Relaxed structures from a DFT study of S on C's site at the stacking fault (4,1) on (0001) in SiC (P63mc); 4H polytype

They can include metastable forms, forms that only their symmetry keeps from distorting, and reference structures, such as a clean host or a free molecule. Many lattices were held, and may come from another functional. Learned potentials proposed many of the starting structures, and made any amorphous part.

A periodic cell with the fault and a point defect at one site (107 C, 1 S and 108 Si atoms), relaxed in r2SCAN:
216
Lattice="9.2277 -5.3276 0 0 10.6552 0 0 0 22.6585" pbc="T T T"
C 7.686 -2.664 1.888
C 3.074 -0.002 1.891
C 6.15 -0.001 1.89
C 9.225 0 1.889
C 1.536 2.663 1.891
C 4.613 2.663 1.89
C 7.69 2.664 1.889
C 3.074 5.327 1.89
C 6.152 5.328 1.889
C 9.226 5.326 1.89
C 1.536 7.988 1.888
C 4.612 7.989 1.889
Si 9.223 -3.552 2.505
Si 4.613 -0.892 2.506
Si 7.688 -0.889 2.51
Si 3.075 1.775 2.504
Si 6.154 1.776 2.505
Si 9.226 1.775 2.511
Si 1.534 4.441 2.506
Si 4.615 4.441 2.505
Si 7.689 4.439 2.511
Si 3.074 7.102 2.51
Si 6.15 7.103 2.511
Si 1.536 9.763 2.505
C 6.152 -3.552 4.4
C 9.221 -3.549 4.393
C 4.615 -0.895 4.394
C 7.69 -0.888 4.4
C 3.076 1.776 4.405
C 6.159 1.778 4.393
C 1.533 4.444 4.394
C 4.62 4.445 4.393
C 7.69 4.44 4.402
C 0 7.103 4.4
C 3.076 7.103 4.4
C 1.537 9.76 4.393
Si 6.155 -1.779 5.033
Si 9.225 -1.775 5.03
Si 1.518 0.876 4.998
Si 4.635 0.877 4.999
Si 7.694 0.887 5.032
Si 9.226 3.549 5.033
Si 3.077 3.575 4.999
Si 6.154 3.553 5.03
Si 1.537 6.22 5.033
Si 4.615 6.22 5.032
Si 7.686 6.215 5.033
Si 3.076 8.877 5.03
C 7.691 -4.437 6.926
C 6.154 -1.776 6.926
C 9.226 -1.774 6.926
C 1.52 0.877 6.9
C 4.638 0.878 6.901
C 7.693 0.89 6.925
C 3.08 3.577 6.901
C 6.157 3.555 6.925
C 1.539 6.218 6.926
C 4.617 6.218 6.924
C 0.003 8.879 6.926
C 3.077 8.877 6.926
Si 3.077 1.777 7.261
Si 6.152 -3.552 7.557
Si 9.218 -3.544 7.552
Si 4.615 -0.902 7.552
Si 7.686 -0.882 7.56
Si 6.17 1.784 7.551
Si 1.526 4.448 7.552
Si 7.698 4.444 7.561
Si 4.63 4.451 7.551
Si 0 7.103 7.558
Si 3.08 7.097 7.56
Si 1.54 9.755 7.552
C 6.153 -3.55 9.44
C 9.196 -3.556 9.441
C 4.636 -0.913 9.439
C 7.686 -0.883 9.443
S 3.082 1.78 9.446
C 6.191 1.773 9.44
C 7.698 4.444 9.441
C 1.527 4.471 9.439
C 4.631 4.475 9.44
C 0.002 7.104 9.44
C 3.079 7.098 9.443
C 1.518 9.742 9.441
Si 7.659 -2.653 10.088
Si 6.156 -0.005 10.086
Si 9.208 0.021 10.083
Si 7.724 2.679 10.083
Si 3.074 5.333 10.086
Si 6.182 5.349 10.083
Si 9.218 5.322 10.087
Si 1.532 7.959 10.088
Si 4.622 7.964 10.083
Si 3.078 -0.286 10.178
Si 1.291 2.808 10.177
Si 4.867 2.81 10.181
C 7.684 -2.662 11.966
C 3.075 -0.016 11.994
C 6.152 0 11.963
C 9.223 0.003 11.966
C 1.524 2.67 11.995
C 4.627 2.672 11.994
C 7.695 2.665 11.966
C 3.076 5.328 11.963
C 6.155 5.331 11.966
C 9.227 5.327 11.964
C 1.536 7.986 11.966
C 4.614 7.985 11.966
Si 7.689 -4.433 12.592
Si 6.149 -1.78 12.592
Si 9.197 -1.764 12.614
Si 1.524 0.88 12.604
Si 4.624 0.884 12.596
Si 7.687 0.891 12.599
Si 3.078 3.563 12.596
Si 6.172 3.563 12.614
Si 1.534 6.215 12.592
Si 4.615 6.212 12.598
Si 3.071 8.847 12.614
Si 0.005 8.875 12.592
C 6.145 -1.778 14.478
C 9.219 -1.775 14.489
C 1.534 0.885 14.479
C 4.61 0.884 14.477
C 7.685 0.887 14.48
C 3.071 3.55 14.477
C 6.154 3.553 14.489
C 9.224 3.55 14.478
C 1.533 6.211 14.478
C 4.61 6.212 14.48
C 7.687 6.213 14.478
C 3.072 8.871 14.489
Si 9.223 -3.554 15.106
Si 4.61 -0.892 15.109
Si 7.68 -0.886 15.108
Si 3.071 1.773 15.102
Si 6.15 1.773 15.105
Si 9.222 1.773 15.104
Si 1.532 4.438 15.109
Si 4.611 4.439 15.105
Si 7.69 4.44 15.112
Si 3.073 7.095 15.108
Si 6.146 7.1 15.104
Si 1.533 9.764 15.106
C 9.223 -3.555 17
C 4.608 -0.891 17.001
C 7.683 -0.891 17.001
C 3.071 1.773 16.997
C 6.146 1.773 16.999
C 9.223 1.773 16.999
C 1.533 4.436 17.001
C 4.609 4.436 16.999
C 7.686 4.438 17.003
C 3.07 7.099 17.001
C 6.147 7.101 16.999
C 1.533 9.764 17
Si 6.146 -1.779 17.626
Si 9.222 -1.779 17.625
Si 1.533 0.885 17.624
Si 4.609 0.885 17.625
Si 7.685 0.885 17.625
Si 3.071 3.548 17.625
Si 6.147 3.549 17.625
Si 9.224 3.548 17.626
Si 1.533 6.212 17.626
Si 4.609 6.212 17.625
Si 7.685 6.214 17.626
Si 3.071 8.876 17.625
C 6.148 -1.778 19.52
C 9.224 -1.778 19.519
C 1.534 0.886 19.518
C 4.61 0.886 19.519
C 7.686 0.886 19.519
C 3.072 3.549 19.519
C 6.148 3.549 19.519
C 9.224 3.549 19.52
C 1.534 6.213 19.52
C 4.61 6.213 19.519
C 7.686 6.214 19.52
C 3.072 8.877 19.519
Si 9.224 -3.554 20.139
Si 4.61 -0.89 20.139
Si 7.686 -0.89 20.138
Si 3.072 1.773 20.139
Si 6.148 1.774 20.139
Si 9.224 1.773 20.139
Si 1.534 4.437 20.139
Si 4.611 4.438 20.139
Si 7.686 4.438 20.138
Si 3.073 7.101 20.138
Si 6.148 7.101 20.139
Si 1.535 9.765 20.139
C 9.225 -3.553 22.028
C 4.611 -0.89 22.028
C 7.687 -0.889 22.027
C 3.073 1.774 22.028
C 6.15 1.774 22.028
C 9.225 1.774 22.027
C 1.535 4.438 22.028
C 4.612 4.438 22.028
C 7.687 4.438 22.027
C 3.074 7.102 22.027
C 6.149 7.102 22.027
C 1.536 9.766 22.028
Si 7.687 -2.665 22.653
Si 3.074 -0.002 22.653
Si 6.15 -0.002 22.653
Si 9.225 -0.001 22.653
Si 1.535 2.663 22.653
Si 4.612 2.662 22.653
Si 7.688 2.663 22.653
Si 3.073 5.326 22.653
Si 6.151 5.327 22.653
Si 9.225 5.326 22.653
Si 1.536 7.989 22.653
Si 4.611 7.989 22.653

A periodic cell with the fault and a point defect at one site (107 C, 1 S and 108 Si atoms), relaxed in r2SCAN:
216
Lattice="9.2277 -5.3276 0 0 10.6552 0 0 0 22.6585" pbc="T T T"
Si 7.687 -2.662 0.017
Si 3.076 -0.002 0.012
Si 6.154 -0.002 0.016
Si 9.225 0.001 0.017
Si 1.537 2.664 0.012
Si 4.615 2.664 0.012
Si 7.693 2.665 0.017
Si 3.076 5.329 0.016
Si 6.155 5.329 0.017
Si 9.226 5.326 0.016
Si 1.539 7.987 0.017
Si 4.614 7.987 0.017
C 7.689 -2.663 1.9
C 0 0 1.9
C 3.076 0.001 1.896
C 6.152 0 1.9
C 1.539 2.663 1.896
C 4.613 2.663 1.896
C 7.691 2.664 1.9
C -0.001 5.327 1.9
C 3.076 5.327 1.899
C 6.153 5.328 1.9
C 1.539 7.99 1.9
C 4.614 7.99 1.9
Si 6.152 -3.552 2.529
Si 1.538 -0.889 2.527
Si 4.614 -0.888 2.527
Si 7.69 -0.888 2.529
Si 0 1.776 2.527
Si 3.076 1.775 2.526
Si 6.152 1.776 2.527
Si 1.538 4.439 2.527
Si 4.614 4.439 2.527
Si 7.691 4.439 2.529
Si 0 7.103 2.529
Si 3.076 7.103 2.529
C 6.152 -3.552 4.405
C 1.538 -0.888 4.404
C 4.614 -0.888 4.404
C 7.69 -0.888 4.405
C 0 1.776 4.405
C 3.076 1.776 4.403
C 6.152 1.776 4.404
C 1.538 4.44 4.404
C 4.614 4.44 4.404
C 7.69 4.439 4.406
C 0 7.103 4.405
C 3.076 7.104 4.405
Si 7.689 -4.44 5.04
Si 3.076 -1.776 5.04
Si 6.153 -1.777 5.04
Si 1.539 0.888 5.04
Si 4.614 0.888 5.04
Si 7.691 0.887 5.04
Si 0.001 3.551 5.04
Si 3.076 3.551 5.04
Si 6.152 3.551 5.04
Si 1.538 6.216 5.04
Si 4.614 6.216 5.04
Si 0 8.878 5.04
C 3.076 -1.774 6.924
C 6.154 -1.777 6.924
C 1.538 0.888 6.923
C 4.614 0.888 6.923
C 7.692 0.886 6.924
C 0.002 3.551 6.924
C 3.076 3.551 6.923
C 6.151 3.551 6.924
C 9.226 3.55 6.924
C 1.538 6.218 6.924
C 4.614 6.218 6.924
C 7.688 6.214 6.924
Si 6.152 -3.552 7.555
Si 9.227 -3.555 7.55
Si 4.618 -0.888 7.55
Si 7.692 -0.89 7.553
Si 3.076 1.776 7.553
Si 6.154 1.773 7.551
Si 1.54 4.442 7.55
Si 4.613 4.442 7.551
Si 7.688 4.438 7.553
Si 0 7.103 7.555
Si 3.076 7.106 7.554
Si 1.535 9.767 7.55
C 6.152 -3.552 9.439
C 9.224 -3.557 9.426
C 4.62 -0.89 9.426
C 7.694 -0.891 9.433
C 3.076 1.775 9.434
C 6.156 1.771 9.426
C 1.54 4.445 9.426
C 4.612 4.445 9.426
C 7.686 4.437 9.433
C 0 7.103 9.439
C 3.076 7.107 9.433
C 1.532 9.765 9.426
Si 3.076 -0.014 10.048
Si 1.527 2.67 10.048
Si 4.626 2.67 10.048
Si 4.612 -2.661 10.064
Si 7.694 -2.665 10.064
Si 6.155 -0.002 10.058
Si 7.686 2.663 10.064
Si 0.002 5.324 10.064
Si 3.076 5.331 10.058
Si 6.15 5.324 10.064
Si 9.225 5.325 10.058
Si 1.54 7.994 10.064
C 0.004 0.001 11.938
C 3.076 -0.037 11.913
C 6.149 0.001 11.939
C 1.507 2.681 11.913
C 4.646 2.681 11.913
C 3.075 5.323 11.939
C 7.686 -2.665 11.954
C 9.226 0.003 11.954
C 7.694 2.663 11.954
C 6.154 5.33 11.954
C 1.536 7.987 11.954
C 4.616 7.987 11.954
Si 1.577 0.91 12.547
Si 4.575 0.91 12.548
Si 3.076 3.505 12.548
Si 7.695 -4.441 12.566
Si 6.15 -1.772 12.566
Si 9.223 -1.774 12.555
Si 7.685 0.887 12.565
Si 6.156 3.554 12.556
Si 1.541 6.21 12.566
Si 4.611 6.211 12.565
Si 0.002 8.883 12.566
Si 3.076 8.873 12.555
Si 3.076 1.775 14.407
C 3.076 -1.771 14.472
C 6.158 -1.781 14.466
C 1.476 0.851 14.451
C 4.675 0.851 14.451
C 7.696 0.884 14.466
C 0.005 3.548 14.472
C 6.146 3.548 14.472
C 9.222 3.548 14.467
C 3.076 3.622 14.451
C 1.538 6.222 14.466
C 4.614 6.221 14.466
C 7.684 6.211 14.466
Si 6.152 -3.553 15.072
Si 9.22 -3.563 15.081
Si 4.627 -0.89 15.081
Si 7.69 -0.889 15.086
Si 6.159 1.764 15.081
Si 7.688 4.438 15.086
Si 1.543 4.451 15.081
Si 4.608 4.451 15.081
Si 0 7.103 15.072
Si 3.076 7.103 15.086
Si 1.525 9.765 15.081
S 3.076 1.775 16.909
C 6.152 -3.553 16.985
C 9.198 -3.55 17
C 4.627 -0.917 17
C 7.694 -0.891 16.997
C 6.182 1.778 17.001
C 7.686 4.437 16.997
C 1.52 4.464 17
C 4.631 4.464 17
C 0 7.103 16.985
C 3.076 7.107 16.997
C 1.525 9.739 17
Si 6.172 -1.799 17.625
Si 9.222 -1.774 17.638
Si 7.719 0.881 17.625
Si 9.208 3.529 17.625
Si 6.157 3.554 17.638
Si 1.528 6.243 17.625
Si 4.624 6.243 17.625
Si 7.661 6.209 17.625
Si 3.076 8.872 17.638
Si 1.343 0.774 17.706
Si 4.809 0.774 17.707
Si 3.076 3.776 17.706
C 3.076 -1.775 19.531
C 6.156 -1.78 19.523
C 1.519 0.876 19.548
C 4.633 0.876 19.549
C 7.695 0.886 19.523
C 9.224 3.547 19.523
C 0.001 3.55 19.531
C 3.076 3.573 19.549
C 6.151 3.55 19.531
C 1.537 6.22 19.523
C 4.615 6.22 19.523
C 7.685 6.213 19.523
Si 3.076 1.775 20.143
Si 6.152 -3.553 20.156
Si 9.209 -3.547 20.17
Si 4.618 -0.908 20.17
Si 7.69 -0.889 20.155
Si 6.171 1.78 20.17
Si 7.69 4.439 20.155
Si 1.524 4.452 20.17
Si 4.628 4.452 20.17
Si 0 7.103 20.156
Si 3.076 7.102 20.155
Si 1.534 9.748 20.17
C 6.152 -3.552 22.037
C 9.224 -3.552 22.043
C 4.615 -0.892 22.043
C 7.689 -0.888 22.036
C 3.076 1.775 22.023
C 6.156 1.776 22.043
C 1.536 4.442 22.043
C 4.617 4.442 22.043
C 7.691 4.44 22.036
C 0 7.103 22.037
C 3.076 7.102 22.036
C 1.537 9.763 22.043

A periodic cell with the fault and a point defect at one site (107 C, 1 S and 108 Si atoms), relaxed in r2SCAN:
216
Lattice="9.2277 -5.3276 0 0 10.6552 0 0 0 22.6585" pbc="T T T"
Si 7.684 -2.662 0.021
Si 3.074 -0.002 0.015
Si 6.152 -0.002 0.02
Si 9.223 0.001 0.02
Si 1.535 2.665 0.015
Si 4.614 2.664 0.016
Si 7.691 2.666 0.02
Si 3.074 5.329 0.02
Si 6.154 5.329 0.02
Si 9.224 5.326 0.02
Si 1.536 7.987 0.021
Si 4.612 7.988 0.02
C 7.688 -2.663 1.903
C 3.074 0.001 1.899
C 6.151 0 1.902
C 9.225 0 1.903
C 1.537 2.663 1.899
C 4.611 2.663 1.899
C 7.689 2.664 1.903
C 3.074 5.328 1.902
C 6.151 5.328 1.903
C 9.226 5.327 1.902
C 1.537 7.99 1.903
C 4.612 7.99 1.903
Si 6.151 -3.552 2.533
Si 9.226 -3.552 2.531
Si 1.537 -0.888 2.531
Si 4.613 -0.888 2.531
Si 7.688 -0.888 2.533
Si 3.075 1.776 2.531
Si 6.151 1.776 2.531
Si 9.227 1.776 2.533
Si 1.537 4.44 2.531
Si 4.613 4.44 2.531
Si 7.689 4.44 2.534
Si 3.075 7.103 2.533
C 6.152 -3.55 4.41
C 1.538 -0.887 4.408
C 4.614 -0.887 4.409
C 7.69 -0.887 4.41
C 0 1.777 4.408
C 3.076 1.777 4.408
C 6.152 1.777 4.408
C 1.538 4.441 4.409
C 4.614 4.441 4.408
C 7.69 4.441 4.411
C 0 7.105 4.41
C 3.076 7.105 4.41
Si 7.69 -4.438 5.047
Si 3.076 -1.774 5.046
Si 6.153 -1.775 5.047
Si 1.539 0.889 5.045
Si 4.615 0.89 5.046
Si 7.691 0.889 5.046
Si 0.001 3.553 5.046
Si 3.077 3.553 5.046
Si 6.152 3.553 5.046
Si 1.538 6.217 5.047
Si 4.615 6.217 5.046
Si 0.001 8.88 5.047
C 7.691 -4.437 6.931
C 3.077 -1.773 6.929
C 6.155 -1.774 6.93
C 1.54 0.89 6.929
C 4.616 0.891 6.929
C 7.692 0.89 6.93
C 0.003 3.553 6.929
C 3.078 3.554 6.929
C 6.153 3.553 6.929
C 1.54 6.219 6.93
C 4.616 6.219 6.93
C 0.002 8.881 6.931
Si 6.153 -3.55 7.562
Si 1.539 -0.885 7.558
Si 4.616 -0.886 7.558
Si 7.694 -0.886 7.559
Si 0.002 1.777 7.558
Si 3.077 1.778 7.558
Si 6.155 1.777 7.558
Si 1.54 4.443 7.558
Si 4.616 4.444 7.558
Si 7.69 4.441 7.559
Si 0.001 7.105 7.561
Si 3.079 7.108 7.559
C 6.153 -3.55 9.443
C 1.538 -0.886 9.438
C 4.618 -0.886 9.436
C 7.696 -0.888 9.438
C 0.001 1.776 9.438
C 3.078 1.778 9.439
C 6.156 1.776 9.437
C 1.541 4.444 9.436
C 4.615 4.444 9.437
C 7.688 4.44 9.437
C 0.002 7.105 9.443
C 3.078 7.11 9.439
Si 4.616 -2.658 10.065
Si 7.692 -2.663 10.068
Si 3.08 -0.002 10.056
Si 6.157 -0.002 10.056
Si 1.537 2.67 10.056
Si 4.619 2.668 10.058
Si 7.69 2.667 10.065
Si 0.005 5.328 10.065
Si 3.076 5.334 10.056
Si 6.154 5.328 10.065
Si 9.222 5.325 10.057
Si 1.539 7.995 10.068
C 3.077 -0.005 11.943
C 6.164 -0.004 11.941
C 1.533 2.668 11.943
C 4.62 2.668 11.943
C 3.077 5.341 11.941
C 9.217 5.322 11.943
C 4.616 -2.66 11.956
C 7.692 -2.664 11.956
C 7.689 2.663 11.956
C 0.004 5.328 11.956
C 6.151 5.329 11.956
C 1.538 7.995 11.956
Si 1.526 0.882 12.532
Si 4.626 0.885 12.526
Si 3.079 3.565 12.526
Si 7.686 -4.437 12.565
Si 6.157 -1.778 12.565
Si 9.224 -1.776 12.565
Si 7.693 0.887 12.569
Si 6.15 3.552 12.564
Si 1.538 6.222 12.565
Si 4.614 6.22 12.569
Si -0.001 8.876 12.565
Si 3.073 8.877 12.565
C 1.506 0.87 14.435
C 4.642 0.87 14.434
C 3.074 3.586 14.434
C 3.074 -1.774 14.474
C 6.152 -1.777 14.467
C 7.69 0.884 14.467
C 0 3.55 14.474
C 6.148 3.55 14.474
C 9.221 3.55 14.467
C 1.537 6.217 14.467
C 4.61 6.219 14.467
C 7.684 6.211 14.467
Si 3.073 1.775 14.703
Si 9.215 -3.556 15.071
Si 4.617 -0.897 15.077
Si 7.688 -0.888 15.082
Si 6.162 1.772 15.07
Si 9.223 1.774 15.073
Si 1.531 4.448 15.077
Si 7.686 4.438 15.088
Si 4.615 4.452 15.07
Si 3.075 7.102 15.082
Si 6.147 7.102 15.073
Si 1.528 9.759 15.071
C 9.19 -3.554 16.994
C 4.623 -0.916 16.995
C 7.691 -0.894 16.996
S 3.066 1.771 16.952
C 6.176 1.774 16.992
C 9.223 1.773 16.986
C 7.678 4.434 16.998
C 1.518 4.463 16.995
C 4.624 4.463 16.992
C 3.071 7.108 16.996
C 6.146 7.102 16.986
C 1.517 9.737 16.994
Si 6.17 -1.803 17.627
Si 9.217 -1.776 17.638
Si 7.718 0.877 17.625
Si 9.199 3.524 17.627
Si 6.151 3.552 17.637
Si 1.523 6.246 17.627
Si 4.618 6.246 17.625
Si 7.651 6.206 17.627
Si 3.07 8.871 17.638
Si 1.305 0.754 17.716
Si 4.832 0.758 17.716
Si 3.072 3.807 17.716
C 6.151 -1.781 19.524
C 9.226 -1.779 19.529
C 1.515 0.876 19.547
C 4.628 0.876 19.548
C 7.69 0.885 19.522
C 6.146 3.549 19.529
C 9.22 3.546 19.524
C 3.072 3.572 19.548
C 1.532 6.219 19.524
C 4.611 6.218 19.522
C 7.681 6.213 19.524
C 3.072 8.88 19.53
Si 3.072 1.774 20.149
Si 9.204 -3.546 20.175
Si 4.614 -0.911 20.175
Si 7.685 -0.888 20.158
Si 6.169 1.781 20.175
Si 9.223 1.774 20.16
Si 7.686 4.438 20.159
Si 1.518 4.453 20.175
Si 4.627 4.453 20.175
Si 3.073 7.101 20.158
Si 6.148 7.102 20.16
Si 1.53 9.745 20.175
C 9.223 -3.551 22.045
C 4.613 -0.892 22.044
C 7.688 -0.888 22.038
C 3.074 1.775 22.024
C 6.154 1.776 22.044
C 9.226 1.775 22.039
C 1.534 4.442 22.045
C 4.614 4.442 22.045
C 7.689 4.44 22.038
C 3.074 7.102 22.038
C 6.15 7.103 22.039
C 1.535 9.764 22.045

A periodic cell with the fault and a point defect at one site (107 C, 1 S and 108 Si atoms), relaxed in r2SCAN:
216
Lattice="9.2277 -5.3276 0 0 10.6552 0 0 0 22.6585" pbc="T T T"
Si 7.74 -2.606 0.026
Si 9.203 -0.072 0.026
Si 7.722 2.662 0.006
Si 6.181 5.361 0.006
Si 1.524 7.949 0.006
Si 4.632 7.964 0.006
Si 3.073 -0.24 0.078
Si 4.819 2.786 0.078
Si 0.997 2.977 0.189
C 9.226 -5.323 1.899
C 7.67 -2.665 1.921
C 3.072 -0.019 1.919
C 6.144 0.004 1.896
C 9.219 0.018 1.921
C 1.512 2.679 1.948
C 4.627 2.676 1.919
C 7.688 2.668 1.903
C 3.071 5.326 1.899
C 6.151 5.334 1.903
C 1.532 7.989 1.903
C 4.609 7.99 1.903
Si 4.625 -0.897 2.539
Si 7.688 -0.887 2.529
Si 3.065 1.781 2.514
Si 6.165 1.771 2.539
Si 9.222 1.782 2.537
Si 7.687 4.444 2.525
Si 4.612 4.46 2.538
Si 3.071 7.104 2.525
Si 6.144 7.105 2.537
Si 1.519 9.759 2.538
Si 9.203 -3.551 2.557
Si 1.524 4.46 2.556
C 9.218 -3.554 4.433
C 4.613 -0.888 4.419
C 7.684 -0.885 4.419
C 3.075 1.777 4.405
C 6.152 1.777 4.419
C 9.224 1.784 4.426
C 1.535 4.45 4.433
C 4.611 4.444 4.419
C 7.686 4.442 4.415
C 3.072 7.105 4.414
C 6.143 7.103 4.425
C 1.533 9.768 4.419
Si 1.535 0.89 5.047
Si 4.612 0.889 5.045
Si 3.073 3.554 5.047
Si 6.15 3.555 5.046
Si 3.073 8.88 5.046
Si 6.151 -1.776 5.051
Si 9.222 -1.772 5.051
Si 7.69 0.889 5.051
Si 9.222 3.555 5.052
Si 1.534 6.224 5.055
Si 4.608 6.219 5.052
Si 7.68 6.215 5.055
C 3.074 -1.775 6.937
C 6.149 -1.775 6.94
C 9.225 -1.774 6.941
C 1.538 0.89 6.937
C 4.612 0.889 6.936
C 7.688 0.89 6.94
C 3.074 3.551 6.937
C 6.15 3.553 6.937
C 9.224 3.556 6.942
C 1.535 6.22 6.943
C 4.608 6.216 6.942
C 7.685 6.216 6.943
Si 9.225 -3.551 7.561
Si 1.536 -0.886 7.561
Si 4.612 -0.886 7.56
Si 7.687 -0.886 7.563
Si 3.075 1.777 7.561
Si 6.149 1.777 7.56
Si 9.225 1.779 7.563
Si 1.536 4.442 7.561
Si 4.611 4.44 7.561
Si 7.687 4.441 7.564
Si 3.073 7.105 7.564
Si 6.148 7.104 7.563
C 6.15 -3.551 9.447
C 9.227 -3.551 9.445
C 1.537 -0.887 9.446
C 4.612 -0.887 9.445
C 7.688 -0.887 9.447
C 3.075 1.776 9.446
C 6.15 1.777 9.445
C 9.226 1.777 9.447
C 1.537 4.44 9.445
C 4.612 4.44 9.446
C 7.688 4.44 9.448
C 3.074 7.105 9.448
Si 9.226 -5.327 10.07
Si 4.612 -2.662 10.071
Si 7.689 -2.663 10.07
Si 3.075 0 10.07
Si 6.15 0.001 10.069
Si 9.227 0 10.07
Si 1.536 2.665 10.07
Si 4.613 2.665 10.07
Si 7.688 2.664 10.071
Si 3.075 5.328 10.07
Si 6.15 5.328 10.071
Si 1.537 7.993 10.071
C 4.614 -2.663 11.956
C 7.69 -2.664 11.956
C -0.001 0 11.956
C 3.075 0 11.957
C 6.152 0 11.955
C 1.538 2.664 11.956
C 4.613 2.664 11.957
C 7.689 2.663 11.956
C 0 5.328 11.956
C 3.075 5.328 11.956
C 6.151 5.328 11.956
C 1.537 7.992 11.956
Si 7.689 -4.44 12.579
Si 3.076 -1.776 12.578
Si 6.152 -1.776 12.579
Si 1.538 0.888 12.579
Si 4.614 0.888 12.578
Si 7.691 0.888 12.578
Si -0.001 3.552 12.578
Si 3.075 3.552 12.579
Si 6.152 3.552 12.578
Si 9.226 3.551 12.578
Si 1.537 6.216 12.579
Si 4.614 6.217 12.578
C 6.153 -1.777 14.464
C 9.227 -1.776 14.464
C 1.537 0.887 14.466
C 4.616 0.886 14.465
C 7.691 0.887 14.464
C 3.076 3.553 14.466
C 6.153 3.552 14.463
C 1.538 6.216 14.464
C 4.613 6.216 14.463
C 7.689 6.215 14.464
C -0.001 8.879 14.463
C 3.076 8.877 14.463
Si 9.224 -3.551 15.09
Si 4.615 -0.892 15.089
Si 7.69 -0.888 15.095
Si 3.077 1.775 15.085
Si 6.156 1.777 15.089
Si 1.535 4.442 15.09
Si 4.618 4.442 15.089
Si 7.691 4.439 15.095
Si 0.001 7.104 15.092
Si 3.077 7.102 15.095
Si 6.151 7.103 15.092
Si 1.538 9.763 15.09
C 9.222 -3.551 16.981
C 4.616 -0.897 16.979
C 7.69 -0.888 16.988
C 3.079 1.774 16.983
C 6.16 1.778 16.979
C 1.534 4.444 16.981
C 4.621 4.444 16.98
C 7.691 4.438 16.987
C 0.001 7.104 16.982
C 3.078 7.103 16.987
C 6.152 7.102 16.982
C 1.538 9.758 16.98
Si 6.154 -1.782 17.615
Si 1.525 0.876 17.582
Si 4.634 0.876 17.583
Si 7.696 0.889 17.615
Si 9.226 3.548 17.62
Si -0.001 3.552 17.621
Si 3.079 3.569 17.582
Si 6.155 3.552 17.617
Si 1.537 6.221 17.616
Si 4.617 6.219 17.62
Si 7.685 6.214 17.616
Si 3.077 8.876 17.617
C 6.15 -1.782 19.503
C 1.527 0.873 19.476
C 4.639 0.873 19.482
C 7.694 0.893 19.503
C -0.001 3.552 19.515
C 3.083 3.568 19.476
C 6.156 3.552 19.512
C 1.538 6.221 19.502
C 4.617 6.216 19.514
C 7.685 6.213 19.502
C 0.001 8.876 19.514
C 3.077 8.875 19.512
Si 3.082 1.772 19.87
Si 9.219 -3.56 20.13
Si 4.619 -0.903 20.133
Si 7.674 -0.878 20.137
Si 6.167 1.779 20.133
Si 4.625 4.446 20.134
Si 7.698 4.445 20.145
Si 1.54 4.452 20.13
Si 3.075 7.094 20.145
Si 1.537 9.755 20.135
Si 6.158 -3.55 20.15
Si 0.002 7.097 20.15
C 9.185 -3.611 21.982
C 6.168 -3.537 22.035
C 4.622 -0.915 22.026
C 7.637 -0.857 21.994
S 3.014 1.809 22.037
C 6.179 1.782 22.026
C 9.222 1.755 22.036
C 7.692 4.433 22.034
C 1.567 4.507 21.981
C 4.639 4.471 22.028
C 3.082 7.104 22.033
C 1.524 9.729 22.028
Si 6.143 0.005 22.654
Si 3.08 5.334 22.655
Si 9.224 5.32 22.654
